Relaxed surfaces of Y3GeN2 (P63/mmc)

Miller indices refer to the conventional cell with roughly a = 3.5 Å, c = 20.0 Å. A slab's termination, or an adsorbate's site, needn't be the most stable one. Unless it was free, the lattice is the bulk crystal's, which may come from another functional.

A (10-10) slab with OH added as an adsorbate (12 Ge, 1 H, 24 N, 1 O and 36 Y atoms), relaxed in RPBE with the first 56 atoms held:
74
Lattice="7.05 0 0 0 20.2739 0 0 0 27.511" pbc="T T F"
Ge 0 5.068 7.193
Ge 3.525 5.068 7.193
Y 1.763 2.674 7.472
Y 5.288 2.674 7.472
Y 1.763 7.463 7.472
Y 5.288 7.463 7.472
N 0 1.446 8.467
N 3.525 1.446 8.467
N 0 8.691 8.467
N 3.525 8.691 8.467
Y 1.763 0 9.453
Y 5.288 0 9.453
Ge 1.763 5.068 9.453
Ge 5.288 5.068 9.453
Y 1.763 10.137 9.453
Y 5.288 10.137 9.453
Y 0 2.747 10.47
Y 3.525 2.747 10.47
Y 0 7.39 10.47
Y 3.525 7.39 10.47
N 0 11.607 10.47
N 3.525 11.607 10.47
N 0 18.804 10.47
N 3.525 18.804 10.47
N 1.763 1.47 11.488
N 5.288 1.47 11.488
N 1.763 8.667 11.488
N 5.288 8.667 11.488
Y 1.763 12.884 11.488
Y 5.288 12.884 11.488
Y 1.763 17.527 11.488
Y 5.288 17.527 11.488
Y 0 0 12.505
Y 3.525 0 12.505
Ge 0 5.068 12.505
Ge 3.525 5.068 12.505
Y 0 10.137 12.505
Y 3.525 10.137 12.505
Ge 0 15.205 12.505
Ge 3.525 15.205 12.505
Y 1.763 2.747 13.523
Y 5.288 2.747 13.523
Y 1.763 7.39 13.523
Y 5.288 7.39 13.523
N 1.763 11.607 13.523
N 5.288 11.607 13.523
N 1.763 18.804 13.523
N 5.288 18.804 13.523
N 0 1.47 14.541
N 3.525 1.47 14.541
N 0 8.667 14.541
N 3.525 8.667 14.541
Y 0 12.884 14.541
Y 3.525 12.884 14.541
Y 0 17.527 14.541
Y 3.525 17.527 14.541
Y 1.761 10.097 15.44
Y 5.289 10.097 15.44
Y 1.769 0.03 15.456
Y 5.281 0.03 15.456
Ge 1.857 15.218 15.882
Ge 5.193 15.218 15.882
N 0 18.85 16.388
N 0 11.566 16.525
N 3.525 11.57 16.524
N 3.525 18.875 16.533
Y 1.765 12.744 17.534
Y 5.285 12.744 17.534
Y 1.658 17.751 17.68
Y 5.392 17.752 17.68
Ge 0 15.16 17.832
Ge 3.525 15.231 18.072
O 0 18.366 19.223
H 0 17.879 20.064

A (10-10) slab with OH added as an adsorbate (12 Ge, 1 H, 24 N, 1 O and 36 Y atoms), relaxed in RPBE with the first 56 atoms held:
74
Lattice="7.05 0 0 0 20.2739 0 0 0 27.511" pbc="T T F"
Ge 0 5.068 7.193
Ge 3.525 5.068 7.193
Y 1.763 2.674 7.472
Y 5.288 2.674 7.472
Y 1.763 7.463 7.472
Y 5.288 7.463 7.472
N 0 1.446 8.467
N 3.525 1.446 8.467
N 0 8.691 8.467
N 3.525 8.691 8.467
Y 1.763 0 9.453
Y 5.288 0 9.453
Ge 1.763 5.068 9.453
Ge 5.288 5.068 9.453
Y 1.763 10.137 9.453
Y 5.288 10.137 9.453
Y 0 2.747 10.47
Y 3.525 2.747 10.47
Y 0 7.39 10.47
Y 3.525 7.39 10.47
N 0 11.607 10.47
N 3.525 11.607 10.47
N 0 18.804 10.47
N 3.525 18.804 10.47
N 1.763 1.47 11.488
N 5.288 1.47 11.488
N 1.763 8.667 11.488
N 5.288 8.667 11.488
Y 1.763 12.884 11.488
Y 5.288 12.884 11.488
Y 1.763 17.527 11.488
Y 5.288 17.527 11.488
Y 0 0 12.505
Y 3.525 0 12.505
Ge 0 5.068 12.505
Ge 3.525 5.068 12.505
Y 0 10.137 12.505
Y 3.525 10.137 12.505
Ge 0 15.205 12.505
Ge 3.525 15.205 12.505
Y 1.763 2.747 13.523
Y 5.288 2.747 13.523
Y 1.763 7.39 13.523
Y 5.288 7.39 13.523
N 1.763 11.607 13.523
N 5.288 11.607 13.523
N 1.763 18.804 13.523
N 5.288 18.804 13.523
N 0 1.47 14.541
N 3.525 1.47 14.541
N 0 8.667 14.541
N 3.525 8.667 14.541
Y 0 12.884 14.541
Y 3.525 12.884 14.541
Y 0 17.527 14.541
Y 3.525 17.527 14.541
Y 1.763 10.098 15.442
Y 5.288 10.098 15.441
Y 1.763 0.038 15.456
Y 5.288 0.034 15.452
Ge 1.763 15.213 15.881
Ge 5.288 15.209 15.878
N 3.526 11.572 16.525
N 7.049 11.572 16.525
N 3.571 18.843 16.468
N 7.004 18.843 16.468
Y 5.288 12.746 17.537
Y 1.763 12.755 17.535
Y 5.288 17.715 17.563
Y 1.763 17.78 17.739
Ge 3.535 15.204 17.967
Ge 7.04 15.204 17.967
O 1.763 18.746 19.576
H 1.763 18.858 20.532

A (0001) slab (2 Ge, 4 N and 6 Y atoms), relaxed in r2SCAN with the first 5 atoms held:
12
Lattice="3.5006 0 0 -1.7503 3.0317 0 0 0 32.9877" pbc="T T F"
Y 0 0 12.637
N 1.75 1.011 14.085
Y 0 2.021 15.364
Ge 0 0 17.624
Y 0 2.021 19.884
Ge 0 0 7.551
Y 1.75 1.011 9.882
N 0 2.021 11.254
N 1.75 1.011 21.135
Y 0 0 22.614
N 0 2.021 24.033
Y 1.75 1.011 25.341

A (10-15) slab (10 Ge, 20 N and 30 Y atoms), relaxed in r2SCAN with the first 21 atoms held:
60
Lattice="3.5006 0 0 1.7503 25.0535 0 0 0 26.7655" pbc="T T F"
Y 1.75 14.322 11.23
Y 1.75 17.716 11.271
N 3.501 19.481 11.343
Y 1.75 21.111 11.311
Y 1.75 1.49 11.632
N 3.501 6.649 11.745
Ge 3.501 23.521 11.874
Y 3.501 4.273 12.478
Ge 1.75 10.077 13.081
N 3.501 1.896 13.21
Y 1.75 7.055 13.323
Y 3.501 12.488 13.644
N 1.75 14.117 13.613
Y 3.501 15.882 13.684
Y 3.501 19.276 13.725
N 1.75 17.647 13.756
Y 1.75 24.709 14.046
N 1.75 4.815 14.159
Ge 1.75 21.687 14.288
Y 1.75 2.438 14.891
Ge 3.501 8.243 15.495
Y 3.501 7.546 7.749
Y 1.75 10.542 8.133
Ge 1.75 13.447 8.375
N 3.501 5.584 8.673
Y 3.501 16.158 8.835
N 1.75 17.768 8.886
Y 3.501 22.902 8.914
Y 3.501 19.494 8.954
N 1.75 21.296 9.004
Y 3.501 3.419 9.222
N 1.75 8.414 9.225
Ge 3.501 0.224 9.479
Y 1.75 6.1 10.128
Ge 3.501 12.166 10.06
N 1.75 3.706 10.74
Y 3.501 9.017 10.837
N 3.501 15.961 11.154
N 3.501 25.05 15.499
Y 3.501 5.236 15.731
Y 1.75 10.662 16.014
N 3.501 12.316 16.042
Y 1.75 14.087 16.051
Y 1.75 17.442 16.104
N 3.501 15.815 16.178
Y 3.501 22.779 16.444
N 3.501 3.098 16.542
Ge 3.501 19.544 17.331
Y 3.501 0.443 17.592
Ge 1.75 6.732 17.657
N 1.75 23.05 17.792
Y 1.75 3.343 18.082
N 1.75 10.554 18.354
Y 3.501 12.34 18.384
N 1.75 1.355 18.533
Y 3.501 8.977 18.47
N 1.75 14.062 18.455
Y 3.501 15.666 18.508
Ge 1.75 18.367 18.966
Y 1.75 21.372 19.094

A (10-18) slab (12 Ge, 24 N and 36 Y atoms), relaxed in r2SCAN with the first 26 atoms held:
72
Lattice="3.5006 0 0 0 31.4026 0 0 0 26.5735" pbc="T T F"
Y 1.75 13.623 11.22
Y 0 4.695 11.502
N 1.75 6.288 11.847
Y 0 28.544 11.862
N 0 26.171 12.159
Ge 0 0.138 12.324
Y 0 7.988 12.324
Ge 0 15.839 12.324
Y 0 23.69 12.324
N 0 21.208 12.489
N 1.75 9.689 12.801
Y 0 18.835 12.785
Y 0 11.281 13.146
Y 1.75 2.354 13.427
N 0 3.946 13.773
Y 1.75 26.202 13.788
N 1.75 23.829 14.085
Y 1.75 5.647 14.25
Ge 1.75 13.497 14.25
Y 1.75 21.348 14.25
Ge 1.75 29.199 14.25
N 1.75 18.867 14.415
N 0 7.347 14.727
Y 1.75 16.494 14.711
Y 1.75 8.94 15.072
Y 0 0.012 15.353
Y 0 1.409 7.675
Y 0 9.465 7.691
N 1.75 10.951 8.129
Ge 0 4.31 8.523
N 0 30.791 8.538
Y 0 12.632 8.579
Y 0 28.379 8.602
Y 0 23.82 8.864
N 0 25.986 8.909
N 1.75 14.35 9.017
Ge 0 19.163 9.11
Y 0 15.967 9.237
Y 1.75 6.926 9.513
N 0 8.581 9.847
Y 1.75 30.99 9.944
Ge 1.75 2.749 9.958
N 1.75 28.525 10.113
Y 1.75 10.277 10.427
N 1.75 23.564 10.387
Y 1.75 26.079 10.4
Ge 1.75 17.952 10.574
N 0 12.017 10.838
Y 1.75 21.117 10.801
N 1.75 1.618 15.736
Y 0 23.92 15.773
Ge 0 27.085 15.999
Y 0 3.358 16.146
Y 0 18.958 16.174
N 0 21.474 16.187
N 0 16.512 16.461
Ge 0 10.886 16.616
Y 0 14.048 16.63
N 1.75 5.054 16.727
Y 0 6.709 17.06
Y 1.75 29.07 17.337
Ge 1.75 25.875 17.464
N 0 30.687 17.557
N 1.75 19.052 17.664
Y 1.75 21.218 17.709
Y 1.75 1.003 17.994
N 1.75 14.247 18.036
Y 1.75 16.659 17.971
Ge 1.75 9.325 18.05
N 0 2.684 18.445
Y 1.75 4.17 18.883
Y 1.75 12.226 18.898

A (10-16) slab (10 Ge, 20 N and 30 Y atoms), relaxed in r2SCAN with the first 22 atoms held:
60
Lattice="3.5006 0 0 0 26.9959 0 0 0 26.5592" pbc="T T F"
N 1.75 16.491 11.269
Y 0 18.116 11.384
N 1.75 25.805 11.557
Y 0 3.937 12.13
Ge 0 6.969 12.16
Ge 1.75 20.467 12.16
Y 1.75 23.499 12.189
N 0 1.631 12.762
Y 1.75 9.32 12.936
N 0 10.945 13.05
Y 1.75 12.697 13.28
Y 0 26.195 13.28
N 0 14.448 13.509
Y 1.75 16.074 13.624
N 0 23.762 13.797
Y 1.75 1.895 14.37
Ge 1.75 4.926 14.4
Ge 0 18.424 14.4
Y 0 21.456 14.429
N 1.75 26.584 15.002
Y 0 7.277 15.176
N 1.75 8.903 15.29
Y 0 7.559 7.367
Ge 0 10.577 7.798
N 0 5.685 8.514
Y 1.75 13.373 8.492
N 0 14.968 8.683
Y 0 3.274 8.942
Y 1.75 16.692 8.908
N 0 18.502 9.11
Y 1.75 20.115 9.158
Ge 1.75 9.247 9.397
N 0 0.93 9.58
Y 1.75 6.074 9.873
Ge 0 22.449 9.916
Y 0 25.702 9.945
N 1.75 3.656 10.408
Y 0 11.355 10.713
N 1.75 12.986 10.783
Y 1.75 1.247 11.019
Y 0 14.708 11.079
Y 0 10.685 15.481
Y 1.75 24.146 15.54
N 1.75 12.407 15.776
Y 0 14.039 15.846
N 1.75 21.737 16.151
Ge 0 2.944 16.643
Y 0 26.688 16.614
Y 1.75 19.32 16.686
N 0 24.463 16.979
Ge 1.75 16.146 17.162
Y 1.75 5.279 17.401
N 0 6.891 17.45
Y 0 22.119 17.618
Y 1.75 8.701 17.651
N 0 10.426 17.876
N 0 19.709 18.045
Y 1.75 12.02 18.067
Ge 0 14.817 18.761
Y 0 17.835 19.192

A (10-15) slab (10 Ge, 20 N and 30 Y atoms), relaxed in r2SCAN with the first 23 atoms held:
60
Lattice="3.5006 0 0 1.7503 25.0535 0 0 0 27.2397" pbc="T T F"
Y 3.501 4.273 11.745
Ge 1.75 10.077 12.348
N 3.501 1.896 12.478
Y 1.75 7.055 12.59
Y 3.501 12.488 12.911
N 1.75 14.117 12.88
Y 3.501 15.882 12.952
N 1.75 17.647 13.024
Y 3.501 19.276 12.993
Y 1.75 24.709 13.313
N 1.75 4.815 13.426
Ge 1.75 21.687 13.555
Y 1.75 2.438 14.159
Ge 3.501 8.243 14.762
N 1.75 0.062 14.891
Y 3.501 5.221 15.004
Y 1.75 10.654 15.325
N 3.501 12.283 15.294
Y 1.75 14.048 15.366
N 3.501 15.813 15.437
Y 1.75 17.442 15.406
Y 3.501 22.875 15.727
N 3.501 2.98 15.84
Y 1.75 10.509 7.824
N 3.501 5.32 8.059
Y 3.501 16.231 8.13
Y 3.501 22.817 8.097
N 1.75 17.775 8.196
Y 3.501 19.501 8.272
N 1.75 21.254 8.273
Y 3.501 3.332 8.536
N 1.75 8.687 8.854
Ge 0 0 8.968
Y 1.75 6.204 9.001
Ge 3.501 11.906 9.911
N 1.75 3.628 10.071
Y 3.501 8.851 10.22
N 3.501 15.954 10.417
Y 1.75 14.278 10.481
Y 1.75 17.694 10.595
N 3.501 19.496 10.604
Y 1.75 21.159 10.629
Y 1.75 1.497 10.906
Ge 3.501 23.634 10.932
N 3.501 6.675 11.144
Y 3.501 0.688 16.521
Ge 3.501 19.628 16.525
Ge 1.75 6.828 16.705
N 1.75 23.402 17.396
Y 1.75 3.378 17.482
N 1.75 10.542 17.665
Y 3.501 12.286 17.692
N 1.75 14.031 17.737
Y 3.501 8.912 17.817
Y 3.501 15.631 17.787
N 1.75 1.165 17.964
Ge 1.75 18.34 18.252
Ge 3.501 5.898 18.418
Y 1.75 21.262 18.427
Y 3.501 24.261 18.87

A (10-15) slab (16 Ge, 32 N and 48 Y atoms), relaxed in r2SCAN with the first 22 atoms held:
96
Lattice="3.5006 0 0 1.7503 25.0535 0 0 0 34.4811" pbc="T T F"
Y 3.501 5.221 15.004
Y 1.75 10.654 15.325
N 3.501 12.283 15.294
Y 1.75 14.048 15.366
N 3.501 15.813 15.437
Y 1.75 17.442 15.406
Y 3.501 22.875 15.727
N 3.501 2.98 15.84
Ge 3.501 19.853 15.969
Y 3.501 0.604 16.572
Ge 1.75 6.409 17.176
N 1.75 23.281 17.305
Y 1.75 3.387 17.418
Y 3.501 8.82 17.739
N 1.75 10.449 17.707
Y 3.501 12.214 17.779
Y 3.501 15.608 17.82
N 1.75 13.979 17.851
Y 1.75 21.041 18.141
N 1.75 1.146 18.253
Ge 1.75 18.019 18.383
Y 3.501 23.823 18.986
Y 1.75 10.589 7.835
N 3.501 5.393 8.053
Y 3.501 16.276 8.132
Y 3.501 22.846 8.122
N 1.75 17.795 8.199
Y 3.501 19.541 8.293
N 1.75 21.28 8.295
Y 3.501 3.395 8.502
Ge 3.501 0.074 8.892
N 1.75 8.785 8.912
Y 1.75 6.303 8.984
Ge 3.501 12.061 9.729
N 1.75 3.661 10.054
Y 3.501 8.973 10.279
N 3.501 15.99 10.414
Y 1.75 14.295 10.457
Y 1.75 17.711 10.608
N 3.501 19.516 10.62
Y 1.75 21.17 10.663
Y 1.75 1.519 10.891
Ge 3.501 23.625 10.967
N 3.501 6.704 11.099
Y 3.501 4.332 11.67
N 3.501 1.901 12.473
Y 1.75 7.031 12.544
Ge 1.75 9.96 12.568
N 1.75 14.091 12.833
Y 3.501 12.444 12.863
Y 3.501 15.856 12.944
N 1.75 17.63 13.033
Y 3.501 19.272 13.031
Y 1.75 24.673 13.275
N 1.75 4.799 13.392
Ge 1.75 21.633 13.638
Y 1.75 2.433 14.142
Ge 3.501 8.248 14.754
N 1.75 0.051 14.853
Ge 3.501 4.682 19.442
N 3.501 21.436 19.716
Y 3.501 1.562 19.872
Y 1.75 6.983 20.136
N 3.501 8.627 20.122
Y 1.75 10.385 20.169
N 3.501 12.164 20.281
Y 1.75 13.813 20.278
Y 3.501 19.144 20.546
N 1.75 24.324 20.63
Ge 3.501 16.182 20.788
Y 1.75 21.964 21.372
Ge 1.75 2.66 22.104
N 1.75 19.528 22.058
Y 3.501 24.694 22.26
Y 3.501 5.062 22.529
N 1.75 6.74 22.553
Y 3.501 8.535 22.557
Y 3.501 11.9 22.62
N 1.75 10.27 22.697
Y 1.75 17.223 23.022
N 3.501 22.501 23.083
Y 3.501 20.163 23.717
Ge 1.75 14.063 23.799
Ge 3.501 1.254 23.97
N 3.501 17.817 24.639
Y 1.75 22.862 24.726
N 3.501 4.979 24.88
Y 1.75 6.73 24.89
N 3.501 8.493 24.953
Y 1.75 10.071 25.023
Y 1.75 3.357 25.073
N 1.75 20.642 25.162
Ge 3.501 12.791 25.477
Ge 1.75 0.316 25.686
Y 3.501 15.699 25.726
Y 1.75 18.703 26.101
